Relaxed crystal structures

TmAlO3 (Pnma), relaxed in PBE:
{"group": "Pbnm", "cell": {"a": 5.145, "b": 5.375, "c": 7.38}, "sites": [["Tm", "4c", 0.984, 0.0626, 0.25], ["Al", "4b", 0.5, 0, 0], ["O", "4c", 0.0972, 0.4706, 0.25], ["O", "8d", 0.7, 0.2991, 0.0506]]}

TmCoO3 (Pnma), relaxed in PBE:
{"group": "Pbnm", "cell": {"a": 5.081, "b": 5.48, "c": 7.322}, "sites": [["Tm", "4c", 0.9758, 0.0799, 0.25], ["Co", "4b", 0.5, 0, 0], ["O", "4c", 0.111, 0.4656, 0.25], ["O", "8d", 0.6874, 0.3044, 0.0543]]}

TmCr(BO3)2 (R-3), relaxed in PBE:
{"group": "R-3", "cell": {"a": 4.773, "c": 15.486}, "sites": [["Tm", "3a", 0, 0, 0], ["Cr", "3b", 0, 0, 0.5], ["B", "6c", 0, 0, 0.2407], ["O", "18f", 0.2767, 0.9747, 0.2438]]}

TmB3O6 (R3), relaxed in PBE:
{"group": "R3", "cell": {"a": 6.784, "c": 6.126}, "sites": [["Tm", "3a", 0, 0, 0], ["B", "9b", 0.1071, 0.4806, 0.1088], ["O", "9b", 0.8896, 0.2941, 1.0162], ["O", "9b", 0.294, 0.4499, 0.0338]]}

TmCo2ScO6 (Pmc21), relaxed in PBE:
{"group": "Pmc2_1", "cell": {"a": 7.27, "b": 5.003, "c": 5.402}, "sites": [["Tm", "2a", 0, 0.7253, 0.08], ["Sc", "2b", 0.5, 0.7805, 0.9165], ["Co", "4c", 0.7435, 0.254, -0.0001], ["O", "2a", 0, 0.8597, 0.4672], ["O", "2b", 0.5, 0.6181, 0.5494], ["O", "4c", 0.8023, 0.4337, 0.3061], ["O", "4c", 0.6833, 0.0636, 0.693]]}

TmVO4 (I41/a), relaxed in PBE:
{"group": "I4_1/a", "origin": 2, "cell": {"a": 5.016, "c": 11.133}, "sites": [["V", "4a", 0, 0.25, 0.125], ["Tm", "4b", 0, 0.25, 0.625], ["O", "16f", 0.1479, 0.9934, 0.2056]]}

Tm2NiSiO6 (P21/c), relaxed in PBE:
{"group": "P2_1/n", "cell": {"a": 5.141, "b": 5.469, "c": 7.353, "beta": 90.91}, "sites": [["Tm", "4e", 0.9797, 0.0724, 0.251], ["Ni", "2b", 0.5, 0, 0], ["Si", "2c", 0, 0.5, 0], ["O", "4e", 0.108, 0.4637, 0.2323], ["O", "4e", 0.7122, 0.3233, 0.0496], ["O", "4e", 0.6722, 0.2831, 0.4413]]}

Tm2BeSiO6 (P21/c), relaxed in PBE:
{"group": "P2_1/n", "cell": {"a": 5.061, "b": 5.241, "c": 7.113, "beta": 89.98}, "sites": [["Tm", "4e", 0.9877, 0.0601, 0.2504], ["Be", "2b", 0.5, 0, 0], ["Si", "2c", 0, 0.5, 0], ["O", "4e", 0.0792, 0.4826, 0.2478], ["O", "4e", 0.715, 0.3034, 0.0413], ["O", "4e", 0.6985, 0.2864, 0.4579]]}

TmCo2ScO6 (Pmn21), relaxed in PBE:
{"group": "Pmn2_1", "cell": {"a": 7.269, "b": 5.407, "c": 5.008}, "sites": [["Tm", "2a", 0, 0.831, 0.975], ["Sc", "2a", 0, 0.3319, 0.5315], ["Co", "4b", 0.7495, 0.7478, 0.5008], ["O", "2a", 0, 0.216, 0.1328], ["O", "2a", 0, 0.6986, 0.3874], ["O", "4b", 0.8083, 0.0628, 0.6796], ["O", "4b", 0.8137, 0.5464, 0.8058]]}
